Relaxed structures from a DFT study of interstitial N at the coincidence interface of C54 TiSi2(001) with Si-terminated 3C-SiC(111)

They can include metastable forms and reference structures, such as a clean host or a free molecule. Learned potentials proposed many of the starting structures, and made any amorphous part.

A slab (C28NSi70Ti21), relaxed in r2SCAN with the first 23 atoms held:
120
Lattice="7.1153 4.1324 0 -7.1577 4.1324 0 0 0 36.32" pbc="T T F"
Si 2.013 2.316 14.02
Si -1.06 2.913 13.993
Si 0.956 5.28 13.977
Si -2.12 5.855 14.02
Si -0.066 8.226 14.012
Si -4.133 3.515 14.056
Si 4.022 4.667 14.057
C -3.802 5.279 14.547
C 0.277 1.771 14.618
C -0.731 4.649 14.614
C -2.76 2.281 14.693
C 5.426 3.492 14.686
C 2.333 4.121 14.692
C 1.263 7.054 14.693
Ti -1.344 1.059 16.422
Si 0.933 2.021 16.514
Si -1.376 4.418 16.481
Ti 0.907 5.341 16.52
Si -3.173 2.805 16.6
Si 2.775 3.618 16.587
Si -6.112 3.726 16.58
Si -1.448 6.82 16.588
Ti -3.806 5.271 16.728
N -2.426 4.09 5.489
Si -0.063 8.219 6.403
Si 1.982 2.335 6.508
Si -1.254 3.083 6.524
Si -3.877 3.582 6.529
Si 4.029 4.651 6.508
Si 0.992 5.288 6.511
Si -2.143 5.607 6.524
C 0.214 1.783 6.953
C 5.393 3.392 6.955
C 1.396 7.096 6.963
C 2.329 4.093 7.107
C -2.765 2.238 7.221
C -0.656 4.715 7.222
C -3.855 5.32 7.221
Si 0.272 1.743 8.934
Si 5.395 3.465 8.932
Si 1.331 7.063 8.939
Si 2.33 4.09 9.002
Si -2.762 2.293 9.057
Si -0.709 4.691 9.057
Si -3.812 5.292 9.057
C -1.392 1.106 9.597
C 3.704 2.925 9.628
C 0.633 3.489 9.623
C -2.433 4.093 9.644
C -5.515 4.694 9.603
C 2.649 5.859 9.632
C -0.373 6.473 9.594
Si -1.393 1.121 11.498
Si 3.702 2.918 11.515
Si 0.628 3.483 11.504
Si -2.439 4.093 11.523
Si -5.499 4.687 11.508
Si 2.659 5.862 11.516
Si -0.396 6.471 11.492
C 1.991 2.333 12.121
C -1.083 2.896 12.111
C -4.139 3.487 12.141
C 0.959 5.269 12.117
C -2.082 5.875 12.119
C -0.071 8.229 12.132
C 4.029 4.678 12.152
Ti -0.23 3.203 18.558
Si -0.165 0.467 18.717
Si -2.612 1.713 18.68
Ti -4.899 3.179 18.683
Ti 4.455 3.221 18.679
Si 2.185 4.675 18.694
Si -0.289 5.941 18.739
Si 2.101 1.778 18.828
Si -2.561 4.631 18.831
Si -0.264 1.815 20.803
Si -0.193 4.582 20.808
Ti -2.6 3.168 20.85
Ti 2.148 3.232 20.854
Si -4.97 4.566 20.863
Si 4.581 4.584 20.863
Si 2.09 5.945 20.859
Si -2.635 5.971 20.866
Ti -0.245 7.336 20.861
Ti 0.969 1.14 22.968
Si -1.363 2.541 22.978
Si 3.364 2.523 22.975
Si -3.822 3.868 22.986
Si 0.917 3.871 22.978
Si 5.688 3.87 22.978
Ti -1.417 5.256 22.973
Ti 3.334 5.271 22.991
Si 0.988 6.66 22.976
Ti -1.406 1.127 25.1
Si -3.754 2.537 25.136
Si 0.979 2.549 25.099
Si -6.2 3.854 25.096
Si -1.466 3.858 25.127
Si 3.319 3.867 25.092
Ti -3.788 5.274 25.107
Ti 0.939 5.272 25.116
Si -1.384 6.65 25.115
Si -0.078 0.6 27.163
Si 2.104 1.796 27.226
Ti 4.486 3.133 27.209
Si 2.124 4.552 27.214
Si -2.597 1.73 27.265
Ti -4.97 3.205 27.317
Ti -0.241 3.208 27.299
Si -2.606 4.584 27.294
Si -0.327 5.884 27.257
Si 0.17 7.461 29.084
Si -4.215 4.895 29.257
Si 2.447 5.722 29.26
Ti -2.441 3.017 29.393
Ti 2.239 3.196 29.378
Ti -1.845 5.94 29.422
Si -0.096 1.803 29.497
Si 4.682 4.485 29.458
Si -0.055 4.172 29.826

A slab (C28NSi70Ti21, net moment 1 μB), relaxed in r2SCAN with the first 23 atoms held:
120
Lattice="7.1153 4.1324 0 -7.1577 4.1324 0 0 0 36.32" pbc="T T F"
Si 2.013 2.316 14.02
Si -1.06 2.913 13.993
Si 0.956 5.28 13.977
Si -2.12 5.855 14.02
Si -0.066 8.226 14.012
Si -4.133 3.515 14.056
Si 4.022 4.667 14.057
C -3.802 5.279 14.547
C 0.277 1.771 14.618
C -0.731 4.649 14.614
C -2.76 2.281 14.693
C 5.426 3.492 14.686
C 2.333 4.121 14.692
C 1.263 7.054 14.693
Ti -1.344 1.059 16.422
Si 0.933 2.021 16.514
Si -1.376 4.418 16.481
Ti 0.907 5.341 16.52
Si -3.173 2.805 16.6
Si 2.775 3.618 16.587
Si -6.112 3.726 16.58
Si -1.448 6.82 16.588
Ti -3.806 5.271 16.728
Si 2.005 2.319 6.502
Si -1.057 2.916 6.504
Si -4.112 3.499 6.5
Si 4.035 4.677 6.501
Si 0.968 5.273 6.504
Si -2.089 5.854 6.5
Si -0.063 8.226 6.503
C 0.304 1.733 7.103
C -2.753 2.316 7.102
C 5.397 3.494 7.097
C 2.332 4.092 7.099
C -0.728 4.682 7.11
C -3.79 5.272 7.101
C 1.301 7.046 7.101
Si 0.304 1.729 9.001
Si -2.756 2.318 8.999
Si 5.394 3.498 8.995
Si 2.331 4.09 8.997
Si -0.733 4.682 9.002
Si -3.792 5.273 8.999
Si 1.302 7.044 9
C -1.395 1.134 9.616
C 3.695 2.912 9.617
C 0.629 3.503 9.614
C -2.433 4.091 9.619
C -5.487 4.682 9.621
C 2.664 5.857 9.62
C -0.396 6.454 9.614
Si -1.398 1.134 11.506
Si 3.695 2.909 11.511
Si 0.625 3.494 11.5
Si -2.439 4.093 11.512
Si -5.484 4.683 11.516
Si 2.671 5.859 11.511
Si -0.405 6.46 11.501
C 1.986 2.336 12.121
C -1.083 2.905 12.113
C -4.131 3.482 12.143
C 0.964 5.272 12.117
C -2.089 5.87 12.121
C -0.07 8.229 12.126
C 4.029 4.672 12.152
Ti -0.231 3.204 18.559
Si -0.166 0.466 18.716
Si -2.612 1.712 18.679
Ti -4.9 3.179 18.686
Ti 4.453 3.221 18.677
Si 2.184 4.675 18.694
Si -0.289 5.941 18.738
Si 2.1 1.779 18.829
Si -2.562 4.634 18.831
Si -0.263 1.815 20.803
Ti -2.6 3.168 20.846
Si -0.194 4.584 20.808
Ti 2.146 3.233 20.856
Si -4.973 4.567 20.866
Si 4.581 4.583 20.86
Si 2.088 5.945 20.861
Si -2.636 5.973 20.865
Ti -0.244 7.335 20.861
Ti 0.966 1.138 22.972
Si -1.366 2.545 22.972
Si 3.363 2.523 22.975
Si -3.823 3.868 22.98
Si 0.916 3.872 22.985
Si 5.687 3.869 22.972
Ti -1.42 5.258 22.974
Ti 3.335 5.268 22.987
Si 0.987 6.659 22.984
Ti -1.399 1.129 25.087
Si -3.75 2.534 25.13
Si 0.98 2.547 25.104
Si -6.21 3.853 25.105
Si -1.471 3.857 25.128
Si 3.328 3.865 25.093
Ti -3.794 5.272 25.104
Ti 0.944 5.268 25.126
Si -1.391 6.656 25.113
Si -0.117 0.596 27.205
Si -2.616 1.726 27.231
Si 2.1 1.783 27.221
Ti 4.503 3.14 27.226
Si 2.133 4.509 27.209
Ti -4.983 3.183 27.299
Ti -0.254 3.191 27.315
Si -2.628 4.582 27.285
Si -0.345 5.86 27.253
Si 0.195 7.386 29.076
Si 2.444 5.688 29.239
Si -4.238 4.871 29.258
Ti -2.439 2.975 29.375
Ti 2.235 3.167 29.402
Ti -1.873 5.911 29.431
Si 0.025 1.731 29.568
Si 4.596 4.421 29.614
Si 0.05 4.341 29.721
N -1.531 1.529 30.367

A slab (C28NSi70Ti21), relaxed in r2SCAN with the first 23 atoms held:
120
Lattice="7.1153 4.1324 0 -7.1577 4.1324 0 0 0 36.32" pbc="T T F"
Si 2.013 2.316 14.02
Si -1.06 2.913 13.993
Si 0.956 5.28 13.977
Si -2.12 5.855 14.02
Si -0.066 8.226 14.012
Si -4.133 3.515 14.056
Si 4.022 4.667 14.057
C -3.802 5.279 14.547
C 0.277 1.771 14.618
C -0.731 4.649 14.614
C -2.76 2.281 14.693
C 5.426 3.492 14.686
C 2.333 4.121 14.692
C 1.263 7.054 14.693
Ti -1.344 1.059 16.422
Si 0.933 2.021 16.514
Si -1.376 4.418 16.481
Ti 0.907 5.341 16.52
Si -3.173 2.805 16.6
Si 2.775 3.618 16.587
Si -6.112 3.726 16.58
Si -1.448 6.82 16.588
Ti -3.806 5.271 16.728
N 0.637 3.498 5.492
Si -4.114 3.502 6.401
Si 1.809 2.491 6.527
Si -0.815 2.99 6.529
Si 4.06 4.692 6.509
Si 0.921 5.015 6.526
Si -2.117 5.87 6.507
Si -0.064 8.194 6.51
C -2.66 2.37 6.958
C -3.885 5.328 6.96
C 1.301 6.934 6.955
C 5.396 3.494 7.105
C 0.296 1.647 7.225
C 2.41 4.123 7.222
C -0.794 4.727 7.22
Si -2.728 2.338 8.935
Si -3.825 5.287 8.936
Si 1.305 7.006 8.935
Si 5.393 3.497 8.999
Si 0.299 1.7 9.061
Si 2.357 4.096 9.058
Si -0.753 4.699 9.056
C -1.411 1.136 9.627
C 3.7 2.897 9.629
C 0.628 3.502 9.639
C -2.461 4.104 9.598
C -5.484 4.649 9.603
C 2.688 5.874 9.601
C -0.387 6.464 9.623
Si -1.41 1.137 11.511
Si 3.698 2.896 11.516
Si 0.624 3.494 11.512
Si -2.453 4.095 11.503
Si -5.48 4.668 11.508
Si 2.68 5.87 11.504
Si -0.397 6.468 11.505
C 1.986 2.325 12.119
C -1.092 2.909 12.111
C 0.972 5.276 12.116
C -2.084 5.866 12.121
C -0.071 8.235 12.125
C -4.131 3.482 12.15
C 4.024 4.668 12.152
Ti -0.23 3.203 18.558
Si -0.166 0.467 18.717
Si -2.612 1.713 18.68
Ti -4.9 3.178 18.683
Ti 4.454 3.22 18.679
Si 2.184 4.674 18.694
Si -0.289 5.94 18.739
Si 2.1 1.777 18.828
Si -2.561 4.63 18.83
Si -0.265 1.814 20.803
Si -0.194 4.581 20.808
Ti -2.6 3.167 20.85
Ti 2.148 3.231 20.854
Si -4.971 4.565 20.863
Si 4.581 4.583 20.863
Si 2.089 5.944 20.858
Si -2.636 5.97 20.865
Ti -0.246 7.335 20.861
Ti 0.969 1.139 22.968
Si -1.363 2.54 22.978
Si 3.364 2.523 22.975
Si -3.823 3.867 22.986
Si 0.917 3.87 22.978
Si 5.687 3.869 22.978
Ti -1.418 5.255 22.973
Ti 3.333 5.27 22.991
Si 0.988 6.659 22.976
Ti -1.407 1.126 25.1
Si -3.755 2.536 25.136
Si 0.979 2.548 25.098
Si -6.201 3.853 25.096
Si -1.467 3.857 25.126
Si 3.318 3.866 25.092
Ti -3.789 5.273 25.107
Ti 0.938 5.271 25.116
Si -1.384 6.648 25.115
Si -0.079 0.598 27.163
Si 2.103 1.795 27.226
Ti 4.485 3.131 27.209
Si 2.122 4.551 27.214
Si -2.597 1.729 27.265
Ti -4.971 3.204 27.317
Ti -0.242 3.206 27.298
Si -2.607 4.583 27.294
Si -0.329 5.882 27.257
Si 0.168 7.459 29.084
Si -4.216 4.894 29.257
Si 2.444 5.721 29.261
Ti -2.443 3.016 29.392
Ti 2.238 3.195 29.378
Ti -1.847 5.94 29.423
Si -0.097 1.802 29.496
Si 4.68 4.485 29.457
Si -0.057 4.171 29.824

A slab (C28NSi70Ti21, net moment 1 μB), relaxed in r2SCAN with the first 23 atoms held:
120
Lattice="7.1153 4.1324 0 -7.1577 4.1324 0 0 0 36.32" pbc="T T F"
Si 2.013 2.316 14.02
Si -1.06 2.913 13.993
Si 0.956 5.28 13.977
Si -2.12 5.855 14.02
Si -0.066 8.226 14.012
Si -4.133 3.515 14.056
Si 4.022 4.667 14.057
C -3.802 5.279 14.547
C 0.277 1.771 14.618
C -0.731 4.649 14.614
C -2.76 2.281 14.693
C 5.426 3.492 14.686
C 2.333 4.121 14.692
C 1.263 7.054 14.693
Ti -1.344 1.059 16.422
Si 0.933 2.021 16.514
Si -1.376 4.418 16.481
Ti 0.907 5.341 16.52
Si -3.173 2.805 16.6
Si 2.775 3.618 16.587
Si -6.112 3.726 16.58
Si -1.448 6.82 16.588
Ti -3.806 5.271 16.728
Si 2.005 2.318 6.502
Si -1.057 2.916 6.504
Si -4.112 3.499 6.5
Si 4.035 4.677 6.502
Si 0.969 5.273 6.504
Si -2.089 5.854 6.5
Si -0.063 8.226 6.503
C 0.304 1.733 7.103
C -2.753 2.316 7.102
C 5.397 3.494 7.097
C 2.332 4.092 7.099
C -0.728 4.682 7.11
C -3.79 5.271 7.101
C 1.301 7.046 7.101
Si 0.304 1.729 9.001
Si -2.756 2.318 8.999
Si 5.394 3.498 8.995
Si 2.331 4.09 8.997
Si -0.733 4.682 9.002
Si -3.791 5.273 8.999
Si 1.302 7.044 9
C -1.395 1.134 9.616
C 3.695 2.912 9.617
C 0.629 3.503 9.614
C -2.433 4.091 9.619
C -5.487 4.682 9.621
C 2.664 5.857 9.62
C -0.396 6.454 9.614
Si -1.398 1.134 11.506
Si 3.695 2.909 11.511
Si 0.625 3.494 11.5
Si -2.439 4.093 11.512
Si -5.484 4.683 11.516
Si 2.671 5.859 11.511
Si -0.405 6.46 11.501
C 1.986 2.336 12.121
C -1.083 2.905 12.113
C -4.131 3.482 12.143
C 0.964 5.272 12.117
C -2.089 5.87 12.121
C -0.07 8.229 12.126
C 4.029 4.672 12.152
Ti -0.23 3.201 18.56
Si -0.165 0.464 18.716
Si -2.611 1.711 18.679
Ti -4.9 3.176 18.683
Ti 4.456 3.219 18.68
Si 2.184 4.673 18.694
Si -0.289 5.94 18.738
Si 2.101 1.774 18.829
Si -2.561 4.63 18.829
Si -0.262 1.811 20.805
Ti -2.595 3.164 20.848
Si -0.189 4.58 20.808
Ti 2.149 3.229 20.853
Si -4.969 4.562 20.863
Si 4.584 4.58 20.864
Si 2.093 5.942 20.86
Si -2.633 5.97 20.865
Ti -0.242 7.333 20.863
Ti 0.972 1.133 22.97
Si -1.358 2.54 22.981
Si 3.366 2.522 22.969
Si -3.819 3.858 22.981
Si 0.917 3.865 22.983
Si 5.691 3.867 22.981
Ti -1.417 5.251 22.97
Ti 3.336 5.267 22.991
Si 0.987 6.649 22.982
Ti -1.409 1.133 25.106
Si -3.75 2.539 25.133
Si 1.002 2.535 25.096
Si -6.198 3.847 25.102
Si -1.481 3.867 25.138
Si 3.334 3.857 25.092
Ti -3.785 5.265 25.09
Ti 0.951 5.258 25.128
Si -1.378 6.643 25.1
Si -0.097 0.626 27.16
Si 2.184 1.82 27.217
Ti 4.551 3.187 27.191
Si 2.171 4.525 27.228
Si -2.579 1.766 27.314
Ti -5.006 3.147 27.312
Ti -0.209 3.216 27.258
Si -2.621 4.603 27.282
Si -0.34 5.843 27.27
Si 0.013 7.461 29.066
Si -4.953 4.686 29.29
Si 2.417 5.642 29.32
Ti 2.291 3.101 29.411
Ti -2.656 3.214 29.438
Si -0.203 1.884 29.475
Si 4.623 4.498 29.464
Ti -2.009 5.908 29.516
Si -0.048 4.264 29.725
N -3.569 5.03 30.248

A slab (C28NSi70Ti21, net moment 1 μB), relaxed in r2SCAN with the first 23 atoms held:
120
Lattice="7.1153 4.1324 0 -7.1577 4.1324 0 0 0 36.32" pbc="T T F"
Si 2.013 2.316 14.02
Si -1.06 2.913 13.993
Si 0.956 5.28 13.977
Si -2.12 5.855 14.02
Si -0.066 8.226 14.012
Si -4.133 3.515 14.056
Si 4.022 4.667 14.057
C -3.802 5.279 14.547
C 0.277 1.771 14.618
C -0.731 4.649 14.614
C -2.76 2.281 14.693
C 5.426 3.492 14.686
C 2.333 4.121 14.692
C 1.263 7.054 14.693
Ti -1.344 1.059 16.422
Si 0.933 2.021 16.514
Si -1.376 4.418 16.481
Ti 0.907 5.341 16.52
Si -3.173 2.805 16.6
Si 2.775 3.618 16.587
Si -6.112 3.726 16.58
Si -1.448 6.82 16.588
Ti -3.806 5.271 16.728
Si 2.006 2.318 6.502
Si -1.057 2.916 6.504
Si -4.112 3.499 6.5
Si 4.035 4.677 6.502
Si 0.969 5.273 6.504
Si -2.089 5.854 6.5
Si -0.063 8.226 6.503
C 0.304 1.733 7.103
C -2.753 2.316 7.102
C 5.397 3.494 7.097
C 2.332 4.092 7.099
C -0.728 4.682 7.11
C -3.79 5.271 7.101
C 1.302 7.045 7.101
Si 0.304 1.729 9.001
Si -2.756 2.318 8.999
Si 5.394 3.498 8.995
Si 2.331 4.09 8.997
Si -0.733 4.682 9.002
Si -3.791 5.273 8.999
Si 1.302 7.043 9
C -1.395 1.134 9.616
C 3.695 2.912 9.617
C 0.629 3.502 9.614
C -2.433 4.091 9.619
C -5.487 4.681 9.621
C 2.664 5.857 9.62
C -0.396 6.454 9.614
Si -1.398 1.134 11.506
Si 3.695 2.909 11.511
Si 0.625 3.494 11.501
Si -2.439 4.093 11.512
Si -5.484 4.683 11.516
Si 2.671 5.859 11.511
Si -0.405 6.46 11.501
C 1.986 2.336 12.121
C -1.083 2.905 12.113
C -4.131 3.482 12.143
C 0.964 5.272 12.117
C -2.089 5.87 12.121
C -0.07 8.229 12.126
C 4.029 4.672 12.152
Ti -0.23 3.204 18.559
Si -0.166 0.467 18.718
Si -2.611 1.713 18.68
Ti -4.899 3.179 18.683
Ti 4.455 3.221 18.678
Si 2.186 4.676 18.694
Si -0.289 5.941 18.739
Si 2.1 1.777 18.828
Si -2.561 4.631 18.831
Si -0.264 1.816 20.806
Si -0.193 4.581 20.808
Ti -2.599 3.168 20.85
Ti 2.146 3.233 20.854
Si -4.972 4.566 20.863
Si 4.581 4.583 20.864
Si 2.089 5.946 20.857
Si -2.637 5.973 20.864
Ti -0.246 7.337 20.862
Ti 0.969 1.143 22.97
Si -1.364 2.543 22.989
Si 3.368 2.53 22.974
Si -3.822 3.869 22.98
Si 0.915 3.866 22.984
Si 5.683 3.872 22.985
Ti -1.417 5.258 22.969
Ti 3.333 5.269 22.987
Si 0.987 6.658 22.975
Ti -1.396 1.124 25.114
Si -3.752 2.533 25.127
Si 0.994 2.54 25.12
Si -6.192 3.854 25.093
Si -1.467 3.882 25.137
Si 3.307 3.87 25.09
Ti -3.792 5.269 25.095
Ti 0.933 5.277 25.112
Si -1.385 6.646 25.117
Si -0.053 0.578 27.204
Ti 4.482 3.167 27.206
Si 2.11 4.582 27.218
Si -2.588 1.754 27.265
Si 2.149 1.763 27.261
Ti -4.961 3.214 27.27
Ti -0.242 3.224 27.301
Si -2.631 4.614 27.3
Si -0.276 5.974 27.292
Ti 2.3 3.183 29.338
Si 2.573 5.692 29.263
Si 0.211 7.544 29.272
Ti -2.314 3.022 29.381
Si -4.221 4.845 29.371
Ti -1.787 5.908 29.372
Si -0.017 1.8 29.494
Si 4.724 4.493 29.476
N -5.101 3.241 29.592
Si 0.035 4.171 29.829

A slab (C28NSi70Ti21, net moment 1.4 μB), relaxed in r2SCAN with the first 23 atoms held:
120
Lattice="7.1153 4.1324 0 -7.1577 4.1324 0 0 0 36.32" pbc="T T F"
Si 2.013 2.316 14.02
Si -1.06 2.913 13.993
Si 0.956 5.28 13.977
Si -2.12 5.855 14.02
Si -0.066 8.226 14.012
Si -4.133 3.515 14.056
Si 4.022 4.667 14.057
C -3.802 5.279 14.547
C 0.277 1.771 14.618
C -0.731 4.649 14.614
C -2.76 2.281 14.693
C 5.426 3.492 14.686
C 2.333 4.121 14.692
C 1.263 7.054 14.693
Ti -1.344 1.059 16.422
Si 0.933 2.021 16.514
Si -1.376 4.418 16.481
Ti 0.907 5.341 16.52
Si -3.173 2.805 16.6
Si 2.775 3.618 16.587
Si -6.112 3.726 16.58
Si -1.448 6.82 16.588
Ti -3.806 5.271 16.728
Si 2.005 2.318 6.502
Si -1.057 2.916 6.504
Si -4.112 3.499 6.5
Si 4.035 4.677 6.502
Si 0.969 5.273 6.504
Si -2.089 5.854 6.5
Si -0.063 8.226 6.503
C 0.304 1.733 7.103
C -2.753 2.316 7.102
C 5.397 3.494 7.097
C 2.332 4.092 7.099
C -0.728 4.682 7.11
C -3.79 5.271 7.101
C 1.301 7.046 7.101
Si 0.304 1.729 9.001
Si -2.756 2.318 8.999
Si 5.394 3.498 8.995
Si 2.331 4.09 8.997
Si -0.733 4.682 9.002
Si -3.792 5.273 8.999
Si 1.302 7.044 9
C -1.395 1.134 9.616
C 3.695 2.912 9.617
C 0.629 3.503 9.614
C -2.433 4.091 9.619
C -5.487 4.682 9.621
C 2.664 5.857 9.62
C -0.396 6.454 9.614
Si -1.398 1.134 11.506
Si 3.695 2.909 11.511
Si 0.625 3.494 11.5
Si -2.439 4.093 11.512
Si -5.484 4.684 11.516
Si 2.671 5.859 11.511
Si -0.405 6.46 11.501
C 1.986 2.336 12.121
C -1.083 2.905 12.113
C -4.131 3.482 12.143
C 0.964 5.272 12.117
C -2.089 5.87 12.121
C -0.07 8.229 12.126
C 4.029 4.672 12.152
Ti -0.232 3.201 18.559
Si -0.166 0.464 18.715
Si -2.611 1.709 18.678
Ti -4.9 3.177 18.685
Ti 4.453 3.218 18.677
Si 2.182 4.67 18.694
Si -0.289 5.937 18.739
Si 2.098 1.781 18.828
Si -2.563 4.633 18.831
Si -0.264 1.812 20.803
Ti -2.598 3.165 20.841
Si -0.192 4.579 20.813
Ti 2.148 3.231 20.861
Si -4.977 4.565 20.861
Si 4.584 4.581 20.859
Si 2.088 5.946 20.861
Si -2.637 5.969 20.867
Ti -0.245 7.332 20.86
Ti 0.964 1.137 22.968
Si -1.365 2.541 22.971
Si 3.365 2.523 22.982
Si -3.824 3.869 22.965
Si 0.914 3.863 22.999
Si 5.685 3.863 22.974
Ti -1.423 5.25 22.977
Ti 3.334 5.255 22.981
Si 0.98 6.647 22.985
Ti -1.401 1.133 25.081
Si -3.758 2.531 25.075
Si 0.99 2.529 25.13
Si -6.225 3.866 25.082
Si -1.456 3.865 25.149
Si 3.303 3.854 25.115
Ti -3.791 5.261 25.096
Ti 0.946 5.264 25.147
Si -1.414 6.652 25.125
Si -0.188 0.488 27.226
Si 2.118 1.728 27.231
Si -2.645 1.802 27.188
Ti -5.012 3.162 27.218
Ti -0.227 3.182 27.334
Ti 4.481 3.168 27.275
Si -2.655 4.562 27.286
Si 2.154 4.574 27.29
Si -0.355 5.912 27.253
Si 0.367 7.242 29.186
Si -4.507 4.622 29.289
Si 4.878 4.812 29.296
Ti -2.456 3.09 29.398
Ti 2.316 3.086 29.352
Ti -1.813 5.734 29.41
Si 2.407 5.879 29.39
Si -0.032 1.688 29.492
N 4.301 3.246 29.558
Si 0.009 4.025 29.947

A slab (C28NSi70Ti21, net moment 7.4 μB), relaxed in r2SCAN with the first 23 atoms held:
120
Lattice="7.1153 4.1324 0 -7.1577 4.1324 0 0 0 36.32" pbc="T T F"
Si 2.013 2.316 14.02
Si -1.06 2.913 13.993
Si 0.956 5.28 13.977
Si -2.12 5.855 14.02
Si -0.066 8.226 14.012
Si -4.133 3.515 14.056
Si 4.022 4.667 14.057
C -3.802 5.279 14.547
C 0.277 1.771 14.618
C -0.731 4.649 14.614
C -2.76 2.281 14.693
C 5.426 3.492 14.686
C 2.333 4.121 14.692
C 1.263 7.054 14.693
Ti -1.344 1.059 16.422
Si 0.933 2.021 16.514
Si -1.376 4.418 16.481
Ti 0.907 5.341 16.52
Si -3.173 2.805 16.6
Si 2.775 3.618 16.587
Si -6.112 3.726 16.58
Si -1.448 6.82 16.588
Ti -3.806 5.271 16.728
Si 2.005 2.319 6.498
Si -1.055 2.909 6.499
Si -4.116 3.5 6.498
Si 4.033 4.681 6.497
Si 0.972 5.271 6.499
Si -2.091 5.861 6.495
Si -0.061 8.222 6.5
C 0.308 1.728 7.106
C -2.754 2.319 7.104
C 5.396 3.499 7.101
C 2.334 4.09 7.103
C -0.729 4.681 7.101
C -3.789 5.272 7.103
C 1.302 7.042 7.105
Si 0.305 1.727 9.002
Si -2.756 2.319 9
Si 5.394 3.499 8.996
Si 2.332 4.089 8.999
Si -0.733 4.682 8.997
Si -3.791 5.272 8.999
Si 1.302 7.042 9.002
C -1.395 1.135 9.617
C 3.696 2.911 9.618
C 0.629 3.503 9.613
C -2.432 4.092 9.618
C -5.486 4.681 9.623
C 2.664 5.856 9.621
C -0.397 6.453 9.614
Si -1.398 1.135 11.507
Si 3.695 2.909 11.511
Si 0.625 3.495 11.499
Si -2.438 4.093 11.511
Si -5.484 4.683 11.517
Si 2.671 5.859 11.512
Si -0.405 6.46 11.5
C 1.986 2.336 12.121
C -1.083 2.905 12.113
C -4.131 3.482 12.143
C 0.964 5.272 12.117
C -2.089 5.87 12.121
C -0.07 8.229 12.125
C 4.029 4.672 12.152
Ti -0.232 3.201 18.559
Si -0.167 0.464 18.715
Si -2.611 1.709 18.678
Ti -4.9 3.177 18.685
Ti 4.453 3.218 18.677
Si 2.182 4.67 18.694
Si -0.289 5.937 18.739
Si 2.098 1.781 18.828
Si -2.563 4.633 18.831
Si -0.264 1.812 20.803
Ti -2.598 3.165 20.841
Si -0.192 4.579 20.813
Ti 2.148 3.231 20.861
Si -4.977 4.565 20.861
Si 4.584 4.581 20.859
Si 2.088 5.946 20.861
Si -2.637 5.969 20.867
Ti -0.245 7.332 20.86
Ti 0.964 1.137 22.968
Si -1.366 2.541 22.971
Si 3.365 2.524 22.982
Si -3.824 3.869 22.965
Si 0.914 3.863 22.999
Si 5.685 3.863 22.974
Ti -1.423 5.25 22.977
Ti 3.333 5.255 22.981
Si 0.98 6.647 22.985
Ti -1.401 1.133 25.081
Si -3.758 2.531 25.075
Si 0.99 2.529 25.13
Si -6.225 3.866 25.082
Si -1.457 3.865 25.149
Si 3.303 3.854 25.115
Ti -3.791 5.261 25.096
Ti 0.946 5.264 25.147
Si -1.414 6.652 25.125
Si -0.187 0.488 27.226
Si 2.118 1.728 27.231
Si -2.645 1.802 27.188
Ti -5.012 3.162 27.218
Ti -0.227 3.182 27.334
Ti 4.481 3.168 27.274
Si -2.655 4.563 27.287
Si 2.155 4.574 27.29
Si -0.356 5.912 27.253
Si 0.367 7.242 29.185
Si -4.507 4.621 29.29
Si 4.88 4.812 29.295
Ti -2.456 3.09 29.399
Ti 2.316 3.087 29.352
Ti -1.812 5.735 29.41
Si 2.407 5.88 29.39
Si -0.031 1.688 29.492
N 4.301 3.246 29.558
Si 0.009 4.025 29.947
